Relaxed structures from a DFT study of interstitial H near the interface of monoclinic HfO2(001) on amorphous SiO2

They can include metastable forms and reference structures, such as a clean host or a free molecule. Learned potentials proposed many of the starting structures, and made any amorphous part.

A periodic cell (HHf100O356Si78, net moment 1 μB), relaxed in HSE06:
535
Lattice="11.5873 11.5557 0 -11.3424 11.5557 0 0 0 26.6217" pbc="T T T"
O -0.969 1.837 0.109
O 0.528 4.085 0.055
O 2.877 8.649 0.092
O -3.526 8.835 0.104
O 7.94 8.841 0.108
O -8.014 11.328 0.089
O 3.455 11.327 0.099
O -0.844 13.386 0.109
O 0.647 15.637 0.055
O 2.996 20.202 0.088
O 1.185 6.737 0.219
O 1.296 18.293 0.204
O -5.187 15.713 0.312
O 6.282 15.71 0.314
O -1.832 5.299 0.526
O 0.588 9.31 0.517
O -8.563 13.859 0.513
O 2.903 13.857 0.516
O -1.709 16.855 0.526
O 0.709 20.866 0.51
O -3.888 11.818 0.622
O 7.578 11.82 0.622
Hf -5.778 11.409 0.679
Hf 5.689 11.411 0.685
O -6.017 7.022 0.762
O 5.459 7.025 0.754
Hf 3.551 6.789 0.945
Hf 3.661 18.341 0.949
Hf -1.468 9.018 0.977
Hf -1.345 20.575 0.974
Hf 0.783 2.238 1.225
Hf 0.907 13.791 1.226
Hf -3.706 4.49 1.256
Hf -3.587 16.048 1.253
Hf -2.221 12.349 1.411
Hf 9.246 12.35 1.411
Hf -6.618 14.755 1.393
Hf 4.851 14.753 1.396
Hf -9.06 10.105 1.549
Hf 0.128 5.59 1.589
Hf 2.407 10.102 1.557
Hf 0.249 17.146 1.584
Hf -4.646 7.994 1.677
Hf 6.821 7.998 1.681
O 3.616 4.912 1.76
O -10.15 11.876 1.777
O 1.319 11.874 1.783
O -3.031 14.246 1.816
O 8.435 14.245 1.822
O 3.738 16.46 1.756
O -5.611 9.736 1.885
O 5.855 9.737 1.892
O -0.837 7.356 2.009
O -0.718 18.912 2.002
O -1.338 10.695 2.401
O 10.126 10.695 2.398
O -5.872 13.012 2.363
O 5.592 13.007 2.367
O 0.907 3.781 2.545
O -3.722 6.171 2.467
O 1.029 15.337 2.543
O -3.599 17.727 2.468
O -8.18 8.365 2.561
O 3.285 8.358 2.568
O -0.644 1.751 2.74
O -2.85 8.672 2.719
O 8.616 8.673 2.722
O -0.52 13.305 2.742
O 1.67 6.273 2.83
O -7.608 10.97 2.777
O 3.855 10.964 2.79
O -5.04 15.58 2.829
O 6.426 15.577 2.832
O 1.803 17.834 2.807
O -1.143 5.12 3.23
O -7.799 14.417 3.225
O 3.666 14.413 3.23
O -1.014 16.678 3.232
O 1.249 9.741 3.274
O -3.198 12.119 3.286
O 8.265 12.117 3.287
O 1.372 21.302 3.267
O -5.576 7.588 3.492
O 5.886 7.585 3.491
Hf 2.621 4.625 3.698
Hf -1.972 6.974 3.714
Hf -6.628 9.356 3.742
Hf -11.128 11.563 3.653
Hf 0.339 11.56 3.658
Hf -4.196 13.852 3.69
Hf 7.27 13.851 3.696
Hf 2.741 16.18 3.69
Hf -1.849 18.529 3.712
Hf 4.836 9.353 3.751
Hf -7.371 12.616 4.028
Hf 4.093 12.614 4.036
Hf 1.769 7.935 4.135
Hf -2.798 10.304 4.101
Hf 8.665 10.305 4.102
Hf 1.891 19.494 4.123
Hf -0.61 3.359 4.161
Hf -5.148 5.695 4.179
Hf -0.484 14.912 4.16
Hf -5.026 17.25 4.181
O 2.06 12.348 4.415
O -9.406 12.357 4.404
O -2.61 3.042 4.516
O 4.322 5.395 4.483
O -4.809 10.039 4.455
O 6.655 10.032 4.465
O -2.487 14.6 4.509
O 4.444 16.952 4.473
O -0.238 7.562 4.57
O -0.118 19.128 4.557
O -0.918 10.559 5.048
O 10.544 10.563 5.044
O -5.48 12.88 5.035
O 5.986 12.877 5.041
O 1.304 3.648 5.101
O -3.247 5.937 5.122
O -7.824 8.26 5.149
O 1.43 15.198 5.101
O -3.123 17.493 5.123
O 3.644 8.257 5.162
O -0.311 1.474 5.336
O -7.085 10.732 5.34
O -0.186 13.027 5.34
O 2.07 6.082 5.419
O -2.51 8.39 5.371
O 4.381 10.726 5.355
O -4.735 15.341 5.388
O 6.73 15.34 5.391
O 2.185 17.637 5.392
O -2.389 19.945 5.376
O 1.365 8.976 5.923
O -3.18 11.303 5.926
O 8.28 11.305 5.926
O -7.745 13.612 5.897
O 3.72 13.605 5.904
O 1.485 20.53 5.914
O -0.967 4.387 5.962
O -5.509 6.597 6.049
O -0.844 15.937 5.961
O 5.959 6.601 6.053
Hf 1.595 1.751 6.28
Hf -0.611 8.624 6.344
Hf -5.18 10.965 6.292
Hf 6.283 10.965 6.301
Hf 1.719 13.3 6.288
Hf -2.858 15.616 6.348
Hf -0.488 20.183 6.339
Hf -2.985 4.063 6.358
Hf 3.931 6.363 6.379
Hf 4.047 17.921 6.362
Hf -8.36 9.671 6.734
Hf 3.108 9.66 6.749
Hf -1.434 11.978 6.715
Hf 10.025 11.984 6.711
Hf -6.024 14.313 6.717
Hf 5.444 14.311 6.722
Hf 0.774 5.071 6.791
Hf -3.768 7.352 6.795
Hf 0.901 16.628 6.783
Hf -3.64 18.907 6.798
O -9.333 11.461 7.027
O 2.142 11.451 7.048
O 4.37 4.54 7.143
O -4.749 9.128 7.093
O 6.72 9.128 7.111
O -2.37 13.795 7.132
O 9.09 13.797 7.139
O 4.491 16.092 7.131
O -0.146 6.861 7.24
O -0.043 18.409 7.217
O -0.582 10.282 7.646
O -0.468 21.843 7.64
O 1.655 3.36 7.712
O -7.467 7.97 7.747
O -5.128 12.611 7.656
O 6.331 12.607 7.666
O 1.77 14.915 7.711
O -2.892 5.661 7.777
O 4.003 7.963 7.769
O -2.77 17.21 7.78
O 0.1 1.3 7.946
O -6.679 10.527 7.922
O 4.789 10.522 7.939
O 2.452 5.919 8.043
O -2.108 8.197 8.029
O 0.232 12.849 7.955
O -4.319 15.184 7.994
O 7.143 15.182 8.002
O 2.572 17.482 7.994
O -1.988 19.753 8.04
O 2.011 9.304 8.512
O -2.507 11.643 8.523
O 8.945 11.64 8.519
O -7.055 13.993 8.535
O 4.399 13.987 8.537
O 2.134 20.893 8.492
O -0.307 4.708 8.62
O -0.178 16.274 8.629
O -4.8 7.041 8.68
O 6.668 7.034 8.686
Hf -5.8 8.815 8.94
Hf 5.667 8.806 8.944
Hf -10.377 11.126 8.866
Hf 1.093 11.118 8.879
Hf -3.429 13.43 8.898
Hf 8.027 13.433 8.908
Hf 3.325 4.207 8.973
Hf 3.457 15.775 8.96
Hf -1.237 6.511 9.067
Hf -1.108 18.073 9.064
Hf -6.633 12.154 9.282
Hf 4.827 12.158 9.295
Hf 0.158 2.895 9.376
Hf -2.084 9.831 9.357
Hf 9.378 9.843 9.354
Hf 0.294 14.458 9.38
Hf -4.238 16.758 9.442
Hf 2.629 19.131 9.419
Hf -4.376 5.218 9.464
Hf 2.486 7.555 9.457
O -8.634 11.832 9.648
O -4.069 9.545 9.718
O 7.395 9.527 9.739
O 2.836 11.809 9.677
O 5.206 16.438 9.845
O -1.829 2.435 9.873
O 0.528 7.098 9.927
O -1.691 13.998 9.867
O -6.241 16.446 9.866
O 0.632 18.719 9.877
O -0.206 10.136 10.203
O -4.745 12.408 10.249
O -0.086 21.688 10.196
O 2.02 3.182 10.303
O 6.712 12.389 10.264
O 2.166 14.74 10.293
O -2.492 5.372 10.403
O 4.424 7.736 10.393
O -7.047 7.794 10.368
O -2.373 16.94 10.427
O 0.468 0.989 10.548
O 5.141 10.224 10.521
O -6.311 10.256 10.505
O -3.988 14.848 10.527
O 7.454 14.836 10.542
O 2.889 17.299 10.54
O 2.837 5.598 10.639
O 0.597 12.55 10.553
O -1.775 7.911 10.723
O -1.655 19.458 10.755
O 2.108 8.826 11.113
O -2.491 10.942 11.143
O 8.973 10.942 11.142
O -7.018 13.18 11.063
O 4.447 13.182 11.085
O 2.227 20.375 11.107
O -0.212 3.86 11.258
O -0.048 15.411 11.287
O -4.748 6.054 11.507
Hf -9.013 12.754 11.519
Hf 2.448 12.757 11.54
O -4.628 17.68 11.522
Hf -2.249 3.62 11.589
Hf 4.704 5.918 11.629
Hf -4.402 10.449 11.598
Hf 7.063 10.453 11.604
Hf -2.089 15.166 11.576
Hf 4.769 17.378 11.639
Hf 0.106 8.235 11.715
Hf 0.256 19.805 11.687
Hf -0.704 11.521 11.828
Hf 10.765 11.52 11.833
Hf 6.261 13.749 11.819
Hf -5.205 13.757 11.786
Hf -7.596 9.436 11.874
Hf 3.851 9.454 11.9
Hf 1.829 16.174 11.92
Hf 1.553 4.582 12.031
O -3.968 8.732 12.348
O -8.444 11.115 12.31
Hf -3.083 6.999 12.369
O 7.53 8.747 12.388
O 3.029 11.131 12.359
Hf -2.935 18.59 12.351
O -6.329 15.411 12.491
O 1.46 6.863 12.577
O 5.178 15.365 12.613
O 1.549 18.397 12.589
O -0.441 9.83 12.714
O -0.321 21.373 12.705
O 2.544 2.882 12.841
O -1.7 13.195 12.801
O 9.771 13.172 12.81
O -4.139 12.224 12.873
O 7.329 12.209 12.889
O 2.654 14.405 12.884
O -7.488 7.7 13
O 4.002 7.694 13.001
O -3.719 14.623 13.03
O 7.765 14.603 13.047
O -2.119 4.93 13.091
O -6.011 10.496 13.081
O 5.465 10.465 13.096
O -1.951 16.432 13.127
O -0.987 7.056 13.165
O -10.642 12.197 13.153
O 0.812 12.195 13.158
O -0.842 18.596 13.196
O 3.285 5.378 13.273
O 3.359 16.942 13.306
Si -7.344 14.654 13.536
Si 2.713 6.868 13.592
O -6.56 13.149 13.59
O 4.888 13.088 13.637
Si -3.096 13.254 13.637
Si 4.115 14.585 13.577
Si 2.816 18.448 13.594
O 0.47 4.769 13.652
Si 8.384 13.234 13.653
O 0.625 16.301 13.774
Si -0.882 5.572 13.933
Si -0.818 17.165 13.988
Si -6.313 11.601 14.223
O 1.606 9.796 14.274
Si 5.16 11.548 14.258
O 1.718 21.375 14.28
O -3.394 6.922 14.357
O -3.204 18.441 14.367
Si -10.641 11.28 14.471
Si 0.831 11.255 14.461
H 0.854 15.774 14.545
O 2.303 7.385 15.073
O -0.667 11.005 15.075
O 3.945 10.967 15.11
O 10.779 11.015 15.055
O -7.552 11.065 15.066
O 3.944 15.007 15.087
O -7.452 15.054 15.053
O 2.392 18.954 15.075
O -3.149 13.232 15.261
O 8.317 13.212 15.276
O -5.21 11.797 15.375
O 6.272 11.758 15.399
O -1.055 5.369 15.534
Si 1.602 8.772 15.542
O -2.508 9.104 15.561
O 8.97 9.094 15.558
O -0.884 16.892 15.584
Si 1.731 20.359 15.55
O 1.659 11.947 15.697
O -9.841 11.956 15.729
Si -3.237 7.65 15.766
Si -3.101 19.201 15.765
O 0.053 8.615 15.945
Si -1.114 9.753 16.013
O 0.189 20.208 15.986
Si -0.994 21.332 16.014
Si -4.458 12.931 16.225
Si 7.008 12.913 16.235
Si -8.566 11.127 16.302
Si 2.897 11.089 16.312
O -4.693 7.842 16.418
O 6.782 7.837 16.405
O -5.345 14.286 16.433
O 6.1 14.26 16.419
Si -6.739 15.129 16.484
Si 4.709 15.104 16.495
O -9 9.597 16.684
O 2.418 9.576 16.7
O 4.771 5.151 16.767
O 4.877 16.684 16.762
O -2.427 6.882 16.974
O -2.301 18.426 16.977
Si -1.205 5.836 17.069
Si -1.08 17.394 17.122
O -1.219 10.297 17.514
O 10.211 10.337 17.504
O -7.81 14.523 17.516
O 3.653 14.506 17.549
O 0.163 6.543 17.565
O -6.889 7.684 17.647
O -7.929 11.88 17.566
O 3.522 11.856 17.575
O 0.283 18.109 17.6
O 4.59 7.697 17.653
O -4.139 12.318 17.684
O 7.321 12.324 17.707
Si -5.382 8.3 17.783
Si 6.101 8.297 17.78
Si 4.209 6.139 17.925
O -5.153 9.886 17.877
O 6.343 9.881 17.88
Si 4.327 17.681 17.92
O 2.632 5.992 18.134
O 2.747 17.531 18.13
O -1.446 4.674 18.217
O -1.316 16.224 18.252
Si -8.263 13.246 18.375
Si 3.194 13.22 18.39
O 1.507 1.708 18.701
Si -4.434 11.073 18.708
Si 7.039 11.071 18.725
O 1.618 13.25 18.704
Si 1.206 6.357 18.775
Si 1.341 17.914 18.801
Si -1.401 10.575 19.078
Si 10.067 10.587 19.077
O 4.993 5.643 19.246
O -4.814 7.679 19.182
O 6.676 7.667 19.172
O 5.11 17.19 19.241
O -2.998 10.682 19.366
O 8.474 10.692 19.391
O -0.607 11.926 19.45
O 10.873 11.925 19.454
O 1.323 7.707 19.632
O 1.475 19.266 19.648
Si -0.753 4.373 19.684
O 0.657 5.17 19.722
O -7.362 13.284 19.695
O 4.089 13.252 19.713
Si -0.617 15.924 19.722
O 0.789 16.727 19.747
Si 0.392 1.467 19.854
O -0.715 9.383 19.937
O -5.511 11.389 19.865
O 5.951 11.368 19.878
Si 0.509 13.006 19.863
O -0.579 20.932 19.903
O -0.445 2.828 19.991
Si -5.324 6.415 20.048
Si 6.154 6.415 20.048
O -0.311 14.379 20.017
O -4.084 5.439 20.32
O -3.949 16.993 20.324
Si 0.728 8.906 20.505
O -9.638 10.127 20.456
O 1.826 10.108 20.464
Si 0.861 20.475 20.499
Si -6.515 12.342 20.686
Si 4.947 12.32 20.702
O -1.672 4.855 20.927
O -1.539 16.412 20.956
O 1.314 12.536 21.208
O -10.149 12.557 21.204
O -6.013 6.81 21.469
O 5.469 6.816 21.469
O -5.499 13.271 21.514
O 5.961 13.26 21.52
Si -3.138 5.005 21.553
Si -9.259 11.238 21.588
Si 2.205 11.217 21.596
O -7.655 11.546 21.555
O 3.81 11.522 21.573
Si -3.012 16.564 21.567
O 5.348 15.743 21.989
O -6.111 15.752 21.988
O 0.671 20.041 22.05
O 0.553 8.465 22.056
O 7.871 15.143 22.149
O -3.59 15.147 22.161
Si 6.371 14.549 22.377
Si -5.092 14.555 22.379
Si 5.035 5.702 22.56
Si 5.153 17.249 22.562
O -3.173 6.188 22.682
O -3.051 17.751 22.69
O -9.742 10.607 23.021
O 1.718 10.591 23.029
O 3.542 5.826 23.098
O 3.662 17.374 23.103
Si 0.746 9.319 23.414
Si 0.871 20.892 23.409
O -5.464 5.84 23.845
O -5.344 17.402 23.849
O -0.69 9.804 23.95
O -5.286 14.027 23.905
O 6.181 14.027 23.906
O -0.564 21.376 23.947
Si -4.071 6.609 23.982
Si -3.951 18.169 23.99
O -4.349 8.171 24.247
O 7.116 8.175 24.253
O -1.202 12.247 24.335
O 10.254 12.258 24.336
O -0.226 2.983 24.421
O 1.707 4.678 24.362
O -0.105 14.532 24.422
O 1.827 16.227 24.364
O -3.182 10.408 24.493
O 8.283 10.411 24.494
Si 3.217 5.177 24.556
O 1.331 8.398 24.602
O -7.815 12.991 24.59
O 3.654 12.986 24.594
Si 3.336 16.727 24.561
O 1.455 19.965 24.594
O -0.755 5.497 24.761
Si -1.655 10.758 24.802
Si 9.808 10.767 24.802
O -0.637 17.047 24.76
Si -6.539 13.989 24.902
Si 4.929 13.986 24.905
O -7.202 15.448 24.925
O 4.262 15.444 24.929
Si 0.332 4.357 25.068
Si 0.451 15.908 25.068
Si -0.371 1.612 25.212
Si -0.245 13.16 25.213
O -3.316 6.031 25.296
Si -4.189 9.413 25.292
Si 7.276 9.418 25.296
O -3.198 17.586 25.302
O 3.448 6.221 25.705
O -5.516 10.201 25.714
O 5.948 10.203 25.718
O -10.213 12.632 25.677
O 1.256 12.628 25.68
O 3.566 17.772 25.709
Si -1.78 6.211 25.777
Si -1.659 17.767 25.776
O -1.319 7.715 26.015
Si -8.578 12.655 25.982
Si 2.89 12.652 25.987
O -1.201 19.272 26.008
Si 1.379 8.216 26.201
Si 1.499 19.773 26.192
O -1.493 10.757 26.418
O 9.973 10.762 26.417
O -6.137 13.389 26.372
O 5.331 13.388 26.375
